Relaxed surfaces of Fe6GeSi (P4/mmm)

Miller indices refer to the conventional cell with roughly a = 4.0 Å, c = 5.7 Å. A slab's termination, or an adsorbate's site, needn't be the most stable one. Unless it was free, the lattice is the bulk crystal's, which may come from another functional.

A (001) slab (12 Fe, 2 Ge and 2 Si atoms, net moment 31.1 μB), relaxed in r2SCAN with the first 8 atoms held:
16
Lattice="4.1667 0 0 0 4.1667 0 0 0 23.4813" pbc="T T F"
Fe 2.083 0 9.665
Fe 0 2.083 9.665
Ge 0 0 11.049
Fe 2.083 2.083 11.049
Fe 2.083 0 12.433
Fe 0 2.083 12.433
Fe 0 0 13.73
Si 2.083 2.083 13.73
Fe 2.083 0 7.033
Fe 0 2.083 7.033
Fe 0 0 8.342
Si 2.083 2.083 8.431
Fe 2.083 0 15.082
Fe 0 2.083 15.082
Fe 2.083 2.083 16.334
Ge 0 0 16.447
